Relaxed surfaces of Hf2Nb3Si4 (P41212)

Miller indices refer to the conventional cell with roughly a = 6.8 Å, c = 12.6 Å. A slab's termination, or an adsorbate's site, needn't be the most stable one. Unless it was free, the lattice is the bulk crystal's, which may come from another functional.

A (110) slab with Hf8Nb2Si8 beyond the crystal's formula (24 Hf, 26 Nb and 40 Si atoms), relaxed in r2SCAN:
90
Lattice="9.678 0 0 0 12.6104 0 0 0 26.2384" pbc="T T F"
Si 6.029 3.988 7.382
Si 0.521 4.26 7.402
Si 9.157 8.35 7.402
Si 3.649 8.622 7.382
Nb 4.839 6.305 7.645
Hf 3.233 3.753 7.736
Hf 6.445 8.857 7.736
Hf 8.025 5.839 7.753
Hf 1.653 6.772 7.753
Si 5.257 2.144 8.773
Si 1.168 2.313 8.756
Si 8.51 10.297 8.756
Si 4.421 10.466 8.773
Nb 0 0 9.136
Hf 8.041 2.87 9.079
Hf 1.637 9.74 9.079
Hf 3.168 0.42 9.201
Hf 6.511 12.19 9.201
Si 3.206 5.573 9.577
Si 6.472 7.037 9.577
Nb 5.576 4.649 9.977
Nb 0.768 4.751 10.015
Nb 8.91 7.859 10.015
Nb 4.102 7.962 9.977
Si 8.026 5.372 10.428
Si 1.652 7.238 10.428
Nb 3.181 3.149 10.679
Nb 6.497 9.462 10.679
Si 8.017 0.941 10.987
Si 1.661 11.669 10.987
Nb 0.758 1.57 11.359
Nb 5.557 1.617 11.4
Nb 4.121 10.993 11.4
Nb 8.921 11.041 11.359
Si 3.174 0.79 11.915
Si 6.504 11.82 11.915
Hf 8.052 3.549 12.375
Si 1.229 3.949 12.388
Si 5.189 4.087 12.398
Hf 3.188 5.91 12.38
Nb 0 6.305 12.39
Hf 6.49 6.701 12.38
Si 4.489 8.523 12.398
Si 8.449 8.662 12.388
Hf 1.627 9.062 12.375
Nb 4.839 0 13.849
Si 0.35 2.218 13.84
Si 9.328 10.392 13.84
Hf 8.027 0.395 13.859
Si 6.068 2.357 13.85
Hf 3.212 2.756 13.863
Hf 6.466 9.854 13.863
Si 3.61 10.254 13.85
Hf 1.651 12.215 13.859
Si 8.013 5.515 14.324
Si 1.665 7.095 14.324
Nb 0.718 4.688 14.838
Nb 8.96 7.923 14.838
Nb 5.597 4.735 14.88
Nb 4.081 7.875 14.88
Si 3.178 5.364 15.252
Si 6.5 7.246 15.252
Nb 8.02 3.157 15.559
Nb 1.658 9.454 15.559
Si 3.187 0.933 15.811
Si 6.491 11.677 15.811
Nb 5.607 1.554 16.223
Nb 4.071 11.056 16.223
Nb 0.737 1.656 16.261
Nb 8.941 10.954 16.261
Si 8.045 0.732 16.661
Si 1.633 11.878 16.661
Hf 8.007 5.885 17.038
Hf 1.672 6.725 17.038
Nb 4.839 6.305 17.102
Hf 3.202 3.435 17.16
Hf 6.476 9.175 17.16
Si 6.007 3.992 17.482
Si 0.418 4.161 17.466
Si 9.26 8.45 17.466
Si 3.671 8.618 17.482
Hf 3.186 0.467 18.485
Hf 8.072 2.552 18.502
Hf 1.606 10.059 18.502
Hf 6.493 12.144 18.485
Nb 0 0 18.593
Si 5.36 2.045 18.836
Si 4.318 10.565 18.836
Si 1.19 2.317 18.856
Si 8.488 10.294 18.856

A (110) slab with Hf18Nb2Si16 beyond the crystal's formula (50 Hf, 50 Nb and 80 Si atoms), relaxed in r2SCAN:
180
Lattice="12.6104 0 0 0 19.3561 0 0 0 26.2384" pbc="T T F"
Si 8.359 0.511 7.4
Si 3.934 3.629 7.384
Si 8.676 6.051 7.387
Si 4.249 9.168 7.405
Si 8.358 10.203 7.408
Si 3.988 13.327 7.385
Si 8.619 15.705 7.382
Si 4.251 18.831 7.403
Hf 6.304 4.84 7.469
Nb 6.305 14.515 7.647
Hf 5.827 1.639 7.748
Hf 8.905 3.222 7.737
Hf 3.704 6.457 7.74
Hf 8.857 12.912 7.741
Hf 3.752 16.121 7.738
Hf 6.782 8.041 7.753
Hf 5.842 11.332 7.756
Hf 6.766 17.701 7.751
Si 10.3 1.155 8.758
Si 2.13 4.415 8.779
Si 10.479 5.265 8.781
Si 2.309 8.522 8.764
Si 10.298 10.853 8.768
Si 2.144 14.098 8.775
Si 10.465 14.936 8.774
Si 2.311 18.181 8.762
Hf 2.86 1.624 9.084
Hf 9.75 8.054 9.091
Nb 12.608 9.686 9.143
Hf 2.872 11.316 9.083
Hf 9.736 17.718 9.076
Nb 0.001 19.349 9.137
Hf 12.181 3.161 9.198
Hf 0.427 6.518 9.202
Hf 12.189 12.848 9.207
Hf 0.419 16.185 9.203
Si 7.035 3.219 9.54
Si 5.573 6.46 9.543
Si 7.037 12.883 9.582
Si 5.572 16.15 9.578
Nb 7.858 0.776 10.008
Nb 4.637 4.099 9.971
Nb 7.972 5.579 9.973
Nb 4.752 8.903 10.013
Nb 7.859 10.445 10.021
Nb 4.649 13.78 9.98
Nb 7.96 15.254 9.977
Nb 4.75 18.589 10.017
Si 5.375 1.657 10.421
Si 7.235 8.021 10.427
Si 5.371 11.327 10.43
Si 7.237 17.708 10.424
Nb 9.458 3.177 10.676
Nb 3.15 6.501 10.68
Nb 9.462 12.859 10.687
Nb 3.146 16.175 10.682
Si 0.936 1.658 10.989
Si 11.674 8.02 10.997
Si 0.941 11.341 10.995
Si 11.666 17.693 10.988
Nb 11.039 0.757 11.359
Nb 1.62 4.116 11.398
Nb 10.99 5.563 11.4
Nb 1.57 8.922 11.364
Nb 11.041 10.438 11.367
Nb 1.617 13.8 11.403
Nb 10.991 15.233 11.402
Nb 1.567 18.596 11.362
Si 11.818 3.176 11.91
Si 0.79 6.503 11.915
Si 11.822 12.852 11.922
Si 0.787 16.181 11.917
Nb 6.303 -0.002 12.387
Si 8.659 1.227 12.384
Hf 3.549 1.622 12.374
Hf 6.703 3.187 12.369
Si 4.088 4.488 12.389
Si 8.522 5.19 12.391
Hf 5.907 6.491 12.373
Hf 9.061 8.056 12.382
Si 3.949 8.45 12.388
Nb 6.306 9.68 12.394
Si 8.663 10.909 12.392
Hf 3.549 11.304 12.382
Hf 6.698 12.865 12.382
Si 4.085 14.168 12.4
Si 8.521 14.867 12.397
Hf 5.909 16.17 12.378
Hf 9.059 17.73 12.373
Si 3.946 18.126 12.388
Si 10.39 0.349 13.839
Si 2.358 3.608 13.847
Nb 0.001 4.837 13.845
Si 2.217 9.327 13.847
Si 10.394 10.03 13.849
Si 2.216 19.006 13.841
Hf 0.393 1.652 13.856
Hf 9.854 3.213 13.857
Si 10.255 6.067 13.85
Hf 2.755 6.461 13.856
Hf 12.213 8.026 13.865
Hf 0.397 11.33 13.87
Hf 9.854 12.895 13.865
Si 2.353 13.29 13.854
Nb 12.608 14.519 13.852
Si 10.251 15.747 13.851
Hf 2.753 16.143 13.865
Hf 12.214 17.703 13.861
Si 5.517 1.665 14.317
Si 7.095 8.014 14.324
Si 5.513 11.341 14.329
Si 7.092 17.692 14.322
Nb 7.922 0.717 14.835
Nb 4.684 8.954 14.838
Nb 7.925 10.401 14.84
Nb 4.686 18.64 14.836
Nb 4.736 4.079 14.872
Nb 7.875 5.595 14.874
Nb 4.734 13.76 14.879
Nb 7.872 15.277 14.877
Si 7.247 3.176 15.243
Si 5.369 6.497 15.241
Si 7.241 12.859 15.249
Si 5.361 16.18 15.25
Nb 3.157 1.658 15.552
Nb 9.456 8.016 15.558
Nb 3.153 11.34 15.563
Nb 9.451 17.699 15.557
Si 11.676 3.19 15.808
Si 0.929 6.496 15.812
Si 11.68 12.86 15.818
Si 0.932 16.166 15.814
Nb 1.553 4.072 16.217
Nb 11.057 5.614 16.226
Nb 1.552 13.741 16.23
Nb 11.055 15.285 16.222
Nb 10.954 0.737 16.259
Nb 1.666 8.938 16.265
Nb 10.942 10.418 16.267
Nb 1.655 18.619 16.261
Si 0.732 1.634 16.657
Si 11.879 8.057 16.695
Si 0.73 11.298 16.699
Si 11.877 17.723 16.66
Hf 5.884 1.669 17.031
Hf 6.732 7.999 17.036
Hf 5.876 11.356 17.04
Hf 6.724 17.688 17.035
Nb 6.303 4.831 17.095
Hf 3.445 6.463 17.147
Nb 6.306 14.525 17.102
Hf 9.177 3.201 17.155
Hf 9.166 12.894 17.154
Hf 3.431 16.155 17.162
Si 8.449 0.419 17.463
Si 3.993 3.664 17.471
Si 8.615 5.995 17.474
Si 4.174 9.252 17.458
Si 8.435 10.102 17.459
Si 3.994 13.362 17.48
Si 8.616 15.692 17.477
Si 4.16 18.937 17.465
Hf 2.552 1.605 18.497
Hf 12.147 3.185 18.482
Hf 0.477 6.476 18.485
Hf 10.009 8.06 18.499
Hf 2.599 11.295 18.501
Hf 12.133 12.878 18.491
Hf 0.461 16.172 18.487
Hf 10.057 17.752 18.5
Nb 0 0.002 18.591
Si 2.053 4.314 18.83
Si 10.555 5.349 18.833
Hf -0.001 9.677 18.769
Si 2.054 14.006 18.839
Si 10.556 15.042 18.835
Si 10.294 1.191 18.853
Si 2.37 8.466 18.851
Si 10.239 10.888 18.854
Si 2.314 18.168 18.856

A (110) slab with Hf10Si8 beyond the crystal's formula (26 Hf, 24 Nb and 40 Si atoms), relaxed in r2SCAN:
90
Lattice="9.678 0 0 0 12.6104 0 0 0 26.2384" pbc="T T F"
Si 6.049 3.934 7.388
Si 0.52 4.246 7.402
Si 9.158 8.365 7.402
Si 3.629 8.677 7.388
Hf 4.839 6.305 7.471
Hf 3.224 3.703 7.741
Hf 6.454 8.907 7.741
Hf 8.039 5.829 7.752
Hf 1.639 6.782 7.752
Si 5.265 2.13 8.781
Si 1.16 2.31 8.768
Si 8.518 10.3 8.768
Si 4.413 10.481 8.781
Nb 0 0 9.147
Hf 8.05 2.86 9.09
Hf 1.628 9.75 9.09
Hf 3.162 0.428 9.205
Hf 6.516 12.182 9.205
Si 3.218 5.574 9.543
Si 6.46 7.036 9.543
Nb 5.579 4.638 9.974
Nb 0.774 4.753 10.012
Nb 8.904 7.858 10.012
Nb 4.099 7.972 9.974
Si 8.024 5.374 10.425
Si 1.654 7.236 10.425
Nb 3.177 3.151 10.683
Nb 6.501 9.46 10.683
Si 8.018 0.938 11
Si 1.66 11.673 11
Nb 0.759 1.569 11.366
Nb 5.561 1.62 11.401
Nb 4.117 10.99 11.401
Nb 8.919 11.041 11.366
Si 3.176 0.79 11.918
Si 6.502 11.821 11.918
Hf 8.056 3.55 12.381
Si 1.229 3.949 12.387
Si 5.19 4.088 12.391
Hf 3.186 5.908 12.371
Nb 0 6.305 12.39
Hf 6.492 6.702 12.371
Si 4.488 8.522 12.391
Si 8.449 8.661 12.387
Hf 1.622 9.061 12.381
Nb 4.839 0 13.849
Si 0.351 2.217 13.848
Si 9.327 10.393 13.848
Hf 8.025 0.397 13.868
Si 6.068 2.356 13.851
Hf 3.217 2.756 13.858
Hf 6.462 9.855 13.858
Si 3.61 10.255 13.851
Hf 1.653 12.213 13.868
Si 8.015 5.516 14.321
Si 1.663 7.095 14.321
Nb 0.722 4.685 14.838
Nb 8.956 7.926 14.838
Nb 5.598 4.736 14.872
Nb 4.08 7.874 14.872
Si 3.179 5.368 15.238
Si 6.499 7.243 15.238
Nb 8.016 3.154 15.556
Nb 1.662 9.456 15.556
Si 3.185 0.931 15.814
Si 6.493 11.679 15.814
Nb 5.613 1.553 16.226
Nb 4.065 11.058 16.226
Nb 0.74 1.667 16.265
Nb 8.938 10.943 16.265
Si 8.057 0.731 16.695
Si 1.621 11.879 16.695
Hf 8.001 5.877 17.033
Hf 1.677 6.734 17.033
Hf 3.211 3.445 17.148
Nb 4.839 6.305 17.091
Hf 6.467 9.166 17.148
Si 5.999 3.995 17.47
Si 0.426 4.176 17.457
Si 9.252 8.435 17.457
Si 3.679 8.615 17.47
Hf 3.2 0.476 18.486
Hf 8.063 2.602 18.497
Hf 1.615 10.008 18.497
Hf 6.478 12.134 18.486
Hf 0 0 18.767
Si 5.359 2.059 18.837
Si 4.319 10.551 18.837
Si 1.21 2.371 18.851
Si 8.468 10.239 18.851

A (110) slab with Hf4NbSi4 beyond the crystal's formula (22 Hf, 28 Nb and 40 Si atoms), relaxed in r2SCAN:
90
Lattice="9.678 0 0 0 12.6104 0 0 0 26.2384" pbc="T T F"
Si 6.05 4.025 7.391
Si 0.481 4.291 7.434
Si 9.097 8.264 7.406
Si 3.636 8.611 7.38
Hf 3.229 3.776 7.729
Nb 4.844 6.309 7.651
Hf 6.432 8.844 7.739
Hf 1.626 6.761 7.76
Nb 8.021 5.81 7.876
Si 5.261 2.156 8.768
Si 1.158 2.315 8.751
Si 8.503 10.283 8.752
Si 4.414 10.468 8.772
Hf 8.042 2.902 9.088
Hf 1.632 9.73 9.083
Nb 9.675 12.603 9.125
Hf 3.168 0.425 9.192
Hf 6.506 12.189 9.194
Si 3.207 5.578 9.584
Si 6.475 7.036 9.586
Nb 5.58 4.655 9.982
Nb 0.771 4.753 10.03
Nb 8.912 7.852 10.018
Nb 4.103 7.964 9.977
Si 8.027 5.375 10.448
Si 1.655 7.238 10.435
Nb 3.179 3.15 10.676
Nb 6.498 9.461 10.679
Si 8.014 0.939 10.973
Si 1.66 11.67 10.979
Nb 0.754 1.569 11.356
Nb 5.555 1.62 11.396
Nb 4.12 10.991 11.398
Nb 8.916 11.037 11.357
Si 3.172 0.789 11.907
Si 6.502 11.823 11.91
Hf 8.05 3.548 12.376
Si 1.23 3.947 12.395
Si 5.188 4.087 12.4
Hf 3.189 5.911 12.384
Nb 0.003 6.307 12.394
Hf 6.49 6.701 12.385
Si 4.489 8.521 12.399
Si 8.451 8.661 12.391
Hf 1.625 9.06 12.377
Nb 4.836 0.001 13.845
Si 0.35 2.216 13.839
Si 6.066 2.356 13.847
Si 3.609 10.252 13.843
Si 9.329 10.393 13.839
Hf 8.027 0.396 13.853
Hf 3.214 2.755 13.861
Hf 6.467 9.853 13.863
Hf 1.65 12.216 13.854
Si 8.015 5.518 14.328
Si 1.667 7.094 14.331
Nb 0.719 4.686 14.841
Nb 8.963 7.925 14.843
Nb 5.601 4.732 14.881
Nb 4.085 7.874 14.883
Si 3.179 5.365 15.259
Si 6.503 7.245 15.265
Nb 8.019 3.156 15.56
Nb 1.66 9.456 15.562
Si 3.184 0.933 15.804
Si 6.49 11.68 15.79
Nb 5.605 1.546 16.221
Nb 4.068 11.058 16.208
Nb 0.736 1.658 16.261
Nb 8.937 10.961 16.256
Si 8.042 0.73 16.652
Si 1.632 11.883 16.655
Hf 8.011 5.883 17.044
Hf 1.671 6.73 17.046
Nb 4.842 6.298 17.114
Hf 3.207 3.425 17.155
Hf 6.475 9.207 17.151
Si 6.014 3.977 17.486
Si 0.425 4.163 17.467
Si 9.256 8.461 17.471
Si 3.681 8.62 17.488
Nb 6.496 12.115 18.362
Hf 3.213 0.455 18.479
Hf 8.086 2.538 18.499
Hf 1.61 10.081 18.509
Nb 9.673 0.004 18.587
Si 5.42 1.959 18.832
Si 8.467 10.33 18.848
Si 4.358 10.596 18.804
Si 1.203 2.306 18.858

A (110) slab with Hf16Nb2Si18 beyond the crystal's formula (48 Hf, 50 Nb and 82 Si atoms), relaxed in r2SCAN:
180
Lattice="12.6104 0 0 0 19.3561 0 0 0 26.2384" pbc="T T F"
Si 8.342 0.536 7.398
Si 3.974 3.711 7.372
Si 8.639 5.965 7.372
Si 4.268 9.142 7.392
Si 8.325 10.159 7.404
Si 3.989 13.328 7.38
Si 8.617 15.71 7.378
Si 4.279 18.879 7.413
Nb 6.303 14.521 7.646
Si 6.306 4.837 7.683
Hf 8.843 12.897 7.731
Hf 3.762 16.142 7.735
Hf 5.837 1.737 7.772
Hf 8.759 3.26 7.773
Hf 3.854 6.415 7.77
Hf 6.773 7.939 7.768
Hf 5.84 11.315 7.752
Hf 6.764 17.722 7.755
Si 10.29 1.195 8.745
Si 2.319 8.48 8.735
Si 10.29 10.832 8.742
Si 2.141 4.411 8.776
Si 10.471 5.262 8.776
Si 2.144 14.106 8.764
Si 10.463 14.934 8.763
Si 2.317 18.204 8.753
Nb 0 0.012 9.129
Hf 2.889 1.64 9.088
Hf 9.719 8.034 9.087
Nb 12.607 9.665 9.119
Hf 2.881 11.305 9.068
Hf 9.73 17.732 9.069
Hf 12.192 3.172 9.192
Hf 0.417 6.502 9.184
Hf 12.187 12.842 9.182
Hf 0.419 16.197 9.189
Si 7.031 12.882 9.577
Si 5.575 16.155 9.579
Si 7.02 3.206 9.693
Si 5.591 6.471 9.691
Nb 7.848 0.787 10.017
Nb 4.649 4.104 9.983
Nb 7.962 5.572 9.984
Nb 4.763 8.893 10.008
Nb 7.85 10.444 10.014
Nb 4.647 13.783 9.972
Nb 7.96 15.254 9.971
Nb 4.756 18.588 10.024
Si 7.244 8.03 10.448
Si 5.367 11.324 10.425
Si 7.24 17.712 10.426
Si 5.367 1.647 10.45
Nb 9.462 3.177 10.688
Nb 3.149 6.499 10.687
Nb 9.46 12.859 10.673
Nb 3.148 16.179 10.676
Si 0.942 1.663 10.982
Si 11.666 8.013 10.971
Si 0.944 11.337 10.966
Si 11.665 17.699 10.978
Nb 1.573 8.914 11.344
Nb 11.042 10.435 11.346
Nb 11.036 0.762 11.357
Nb 1.636 4.114 11.399
Nb 10.979 5.559 11.399
Nb 1.617 13.8 11.39
Nb 10.987 15.238 11.389
Nb 1.563 18.6 11.36
Si 11.824 3.178 11.911
Si 0.786 6.492 11.898
Si 11.821 12.858 11.894
Si 0.787 16.184 11.906
Si 8.661 1.221 12.397
Hf 3.548 1.625 12.391
Hf 6.71 3.176 12.419
Si 4.093 4.48 12.408
Si 8.516 5.196 12.409
Hf 5.901 6.502 12.417
Hf 9.064 8.053 12.392
Si 3.949 8.455 12.382
Nb 6.306 9.686 12.397
Si 8.663 10.911 12.379
Hf 3.546 11.302 12.375
Hf 6.696 12.864 12.378
Si 4.09 14.167 12.395
Si 8.518 14.869 12.392
Hf 5.91 16.172 12.38
Hf 9.059 17.732 12.374
Si 3.944 18.125 12.393
Nb 6.302 19.348 12.403
Si 10.395 0.35 13.843
Nb 0.001 4.831 13.841
Hf 2.759 6.464 13.846
Hf 12.206 8.015 13.822
Si 2.211 9.321 13.829
Si 10.398 10.037 13.831
Hf 0.404 11.341 13.82
Hf 9.853 12.892 13.847
Si 2.356 13.296 13.842
Nb 12.607 14.525 13.836
Si 10.249 15.748 13.845
Si 2.213 19.004 13.846
Hf 0.391 1.653 13.86
Hf 9.851 3.215 13.863
Si 2.357 3.606 13.86
Si 10.254 6.062 13.856
Hf 2.754 16.141 13.864
Hf 12.215 17.701 13.859
Si 5.516 1.659 14.345
Si 7.091 8.025 14.341
Si 5.519 11.339 14.328
Si 7.092 17.689 14.332
Nb 7.922 0.717 14.849
Nb 4.674 8.958 14.839
Nb 7.941 10.403 14.839
Nb 4.682 18.636 14.849
Nb 4.737 4.082 14.892
Nb 7.879 5.603 14.894
Nb 4.731 13.755 14.881
Nb 7.869 15.273 14.878
Si 7.249 3.18 15.273
Si 5.36 6.504 15.268
Si 7.247 12.854 15.257
Si 5.359 16.174 15.26
Nb 3.155 1.658 15.565
Nb 9.454 8.018 15.552
Nb 3.156 11.34 15.55
Nb 9.453 17.694 15.563
Si 11.672 3.193 15.813
Si 0.938 6.487 15.791
Si 11.673 12.87 15.788
Si 0.934 16.161 15.812
Nb 1.544 4.073 16.225
Nb 11.068 5.624 16.231
Nb 1.543 13.73 16.222
Nb 11.061 15.285 16.215
Nb 10.952 0.734 16.266
Nb 1.656 8.945 16.254
Nb 10.955 10.413 16.255
Nb 1.655 18.619 16.268
Si 11.896 8.046 16.547
Si 0.714 11.311 16.545
Si 0.726 1.635 16.661
Si 11.88 17.719 16.659
Hf 5.887 11.345 17.046
Hf 6.724 17.676 17.049
Hf 5.882 1.675 17.057
Nb 6.302 4.852 17.119
Hf 6.723 8.015 17.054
Hf 9.194 12.877 17.15
Nb 6.305 14.505 17.109
Hf 9.186 3.212 17.17
Hf 3.414 6.483 17.151
Hf 3.425 16.141 17.169
Si 8.449 0.411 17.474
Si 3.985 3.685 17.496
Si 8.624 6.037 17.503
Si 4.165 9.255 17.462
Si 8.446 10.106 17.462
Si 3.985 13.322 17.494
Si 8.622 15.669 17.485
Si 4.157 18.939 17.475
Hf 2.538 1.62 18.507
Hf 12.145 3.202 18.486
Hf 0.468 6.578 18.47
Hf 10.159 8.102 18.468
Hf 2.453 11.257 18.465
Hf 12.142 12.78 18.467
Hf 0.459 16.151 18.484
Hf 10.068 17.732 18.503
Si 0.001 9.68 18.555
Nb 12.608 19.352 18.592
Si 2.02 4.358 18.834
Si 10.573 5.375 18.846
Si 2.037 13.981 18.84
Si 10.585 14.994 18.825
Si 10.295 1.189 18.859
Si 2.333 8.552 18.867
Si 10.279 10.806 18.867
Si 2.311 18.163 18.86

A (110) slab (24 Hf, 36 Nb and 48 Si atoms), relaxed in r2SCAN:
108
Lattice="9.678 0 0 0 12.6104 0 0 0 28.0076" pbc="T T F"
Si 0.442 2.2 7.379
Si 5.981 2.332 7.38
Si 3.697 10.278 7.38
Si 9.236 10.41 7.379
Nb 4.839 0 7.655
Hf 8.018 0.362 7.74
Hf 3.174 2.721 7.718
Hf 6.504 9.889 7.718
Hf 1.66 12.248 7.74
Si 7.985 5.53 7.923
Si 1.693 7.08 7.923
Nb 0.667 4.693 8.402
Nb 9.011 7.918 8.402
Nb 5.596 4.673 8.522
Nb 4.082 7.938 8.522
Si 3.174 5.356 8.605
Si 6.504 7.254 8.605
Nb 8.025 3.149 9.074
Nb 1.653 9.462 9.074
Si 3.187 0.889 9.58
Si 6.491 11.722 9.58
Nb 0.724 1.595 9.934
Nb 5.595 1.559 9.904
Nb 8.954 11.016 9.934
Nb 4.083 11.052 9.904
Si 8.017 0.823 10.427
Si 1.661 11.787 10.427
Hf 3.192 3.558 10.804
Si 6.092 3.951 10.842
Si 0.346 4.097 10.802
Hf 8.021 5.941 10.784
Nb 4.839 6.305 10.773
Hf 1.657 6.67 10.784
Si 9.332 8.513 10.802
Si 3.586 8.66 10.842
Hf 6.486 9.052 10.804
Si 5.178 2.237 12.341
Si 1.234 2.365 12.337
Si 8.444 10.245 12.337
Si 4.5 10.374 12.341
Nb 0 0 12.371
Hf 3.177 0.389 12.389
Hf 8.046 2.768 12.354
Hf 1.632 9.843 12.354
Hf 6.501 12.221 12.389
Si 3.179 5.508 12.743
Si 6.5 7.103 12.743
Nb 5.556 4.715 13.247
Nb 4.122 7.896 13.247
Nb 0.75 4.751 13.275
Nb 8.928 7.859 13.275
Si 8.012 5.378 13.643
Si 1.666 7.233 13.643
Nb 3.189 3.153 14.004
Nb 6.489 9.458 14.004
Si 8.012 0.928 14.364
Si 1.666 11.683 14.364
Nb 0.75 1.554 14.733
Nb 8.928 11.056 14.733
Nb 5.556 1.59 14.76
Nb 4.122 11.02 14.76
Si 3.179 0.798 15.264
Si 6.5 11.813 15.264
Hf 3.177 5.916 15.619
Nb 0 6.305 15.637
Hf 6.501 6.695 15.619
Hf 8.046 3.537 15.653
Si 1.234 3.94 15.671
Si 5.178 4.068 15.666
Si 4.5 8.542 15.666
Si 8.444 8.671 15.671
Hf 1.632 9.073 15.653
Nb 4.839 0 17.235
Hf 8.021 0.364 17.223
Si 0.346 2.208 17.206
Si 6.092 2.354 17.165
Hf 3.192 2.747 17.203
Hf 6.486 9.864 17.203
Si 3.586 10.256 17.165
Si 9.332 10.403 17.206
Hf 1.657 12.246 17.223
Si 8.017 5.482 17.581
Si 1.661 7.129 17.581
Nb 0.724 4.711 18.073
Nb 5.595 4.747 18.104
Nb 4.083 7.864 18.104
Nb 8.954 7.9 18.073
Si 3.187 5.416 18.428
Si 6.491 7.194 18.428
Nb 8.025 3.156 18.934
Nb 1.653 9.454 18.934
Si 3.174 0.949 19.402
Si 6.504 11.662 19.402
Nb 5.596 1.633 19.486
Nb 4.082 10.978 19.486
Nb 0.667 1.613 19.606
Nb 9.011 10.998 19.606
Si 7.985 0.775 20.085
Si 1.693 11.835 20.085
Hf 3.174 3.584 20.289
Hf 8.018 5.943 20.267
Hf 1.66 6.667 20.267
Hf 6.504 9.027 20.289
Nb 4.839 6.305 20.353
Si 5.981 3.973 20.627
Si 0.442 4.105 20.629
Si 9.236 8.506 20.629
Si 3.697 8.637 20.627

A (110) slab with Nb5Si4 beyond the crystal's formula (22 Hf, 38 Nb and 48 Si atoms), relaxed in r2SCAN:
108
Lattice="9.678 0 0 0 12.6104 0 0 0 28.0076" pbc="T T F"
Si 0.48 2.147 7.389
Si 5.989 2.323 7.379
Si 3.674 10.299 7.394
Si 9.276 10.435 7.396
Nb 4.822 0.007 7.663
Hf 8.049 0.349 7.745
Hf 3.185 2.709 7.722
Hf 6.512 9.913 7.707
Si 8 5.527 7.922
Si 1.7 7.086 7.917
Nb 1.675 12.24 7.87
Nb 0.684 4.67 8.393
Nb 9.023 7.921 8.399
Nb 5.607 4.672 8.517
Nb 4.084 7.945 8.521
Si 3.184 5.359 8.592
Si 6.511 7.262 8.581
Nb 8.034 3.142 9.072
Nb 1.653 9.48 9.072
Si 3.186 0.891 9.596
Si 6.49 11.724 9.582
Nb 0.731 1.582 9.932
Nb 5.597 1.562 9.903
Nb 8.952 11.02 9.943
Nb 4.082 11.059 9.913
Si 8.016 0.823 10.433
Si 1.663 11.788 10.454
Hf 3.192 3.558 10.8
Si 6.094 3.954 10.839
Si 0.348 4.099 10.796
Hf 8.023 5.945 10.781
Nb 4.841 6.309 10.763
Hf 1.661 6.664 10.782
Si 9.335 8.513 10.8
Si 3.587 8.662 10.84
Hf 6.49 9.054 10.798
Si 5.181 2.237 12.341
Si 1.234 2.365 12.34
Si 8.443 10.243 12.342
Si 4.502 10.371 12.345
Nb 9.674 0 12.378
Hf 3.18 0.391 12.398
Hf 8.047 2.769 12.352
Hf 1.632 9.84 12.355
Hf 6.5 12.221 12.39
Si 3.183 5.508 12.74
Si 6.5 7.104 12.738
Nb 5.559 4.714 13.244
Nb 4.124 7.893 13.246
Nb 0.753 4.751 13.268
Nb 8.928 7.859 13.272
Si 8.014 5.376 13.638
Si 1.667 7.233 13.64
Nb 3.191 3.152 14.002
Nb 6.487 9.458 14.006
Si 8.011 0.928 14.367
Si 1.664 11.681 14.37
Nb 0.75 1.554 14.736
Nb 8.925 11.057 14.739
Nb 5.554 1.588 14.762
Nb 4.119 11.02 14.764
Si 3.178 0.799 15.269
Si 6.495 11.813 15.268
Hf 3.178 5.916 15.618
Nb 0.004 6.305 15.629
Hf 6.498 6.696 15.61
Hf 8.046 3.534 15.653
Si 1.235 3.938 15.665
Si 5.176 4.066 15.662
Si 4.497 8.542 15.666
Si 8.444 8.67 15.667
Hf 1.631 9.074 15.655
Nb 4.837 0.004 17.245
Hf 8.017 0.359 17.226
Si 0.343 2.208 17.207
Si 6.091 2.357 17.167
Hf 3.189 2.749 17.21
Hf 6.486 9.863 17.208
Si 3.584 10.259 17.169
Si 9.33 10.404 17.212
Hf 1.655 12.25 17.227
Si 8.015 5.483 17.553
Si 1.662 7.128 17.575
Nb 0.726 4.715 18.064
Nb 5.596 4.754 18.094
Nb 4.081 7.867 18.105
Nb 8.947 7.887 18.076
Si 3.188 5.419 18.426
Si 6.492 7.196 18.411
Nb 8.025 3.175 18.936
Nb 1.644 9.447 18.935
Si 3.167 0.957 19.427
Si 6.494 11.664 19.416
Nb 5.594 1.639 19.486
Nb 4.071 10.978 19.49
Nb 0.655 1.616 19.608
Nb 8.994 10.975 19.615
Si 7.978 0.781 20.091
Nb 8.003 5.935 20.138
Si 1.678 11.832 20.086
Hf 3.166 3.608 20.301
Nb 4.856 6.312 20.344
Hf 1.63 6.654 20.262
Hf 6.493 9.014 20.286
Si 6.004 3.994 20.613
Si 0.402 4.13 20.612
Si 9.198 8.452 20.619
Si 3.689 8.628 20.629
